Relaxed crystal structures

Ir3Si (I4/mcm), relaxed in r2SCAN:
{"group": "I4/mcm", "cell": {"a": 5.244, "c": 7.976}, "sites": [["Ir", "4a", 0, 0, 0.25], ["Ir", "8h", 0.1839, 0.6839, 0], ["Si", "4b", 0, 0.5, 0.25]]}

Ir3Cu (R-3m), relaxed in r2SCAN:
{"group": "R-3m", "cell": {"a": 2.703, "c": 25.897}, "sites": [["Ir", "3a", 0, 0, 0], ["Ir", "6c", 0, 0, 0.2483], ["Cu", "3b", 0, 0, 0.5]]}

MoIr3 (P63/mmc), relaxed in r2SCAN:
{"group": "P6_3/mmc", "cell": {"a": 5.501, "c": 4.388}, "sites": [["Mo", "2c", "1/3", "2/3", 0.25], ["Ir", "6h", 0.8338, 0.6676, 0.25]]}

WIr3 (P63/mmc), relaxed in r2SCAN:
{"group": "P6_3/mmc", "cell": {"a": 5.506, "c": 4.397}, "sites": [["W", "2c", "1/3", "2/3", 0.25], ["Ir", "6h", 0.8336, 0.6672, 0.25]]}

Ir3Cu (P4/mmm), relaxed in r2SCAN:
{"group": "P4/mmm", "cell": {"a": 2.716, "c": 7.37}, "sites": [["Cu", "1a", 0, 0, 0], ["Ir", "2h", 0.5, 0.5, 0.2462], ["Ir", "1b", 0, 0, 0.5]]}
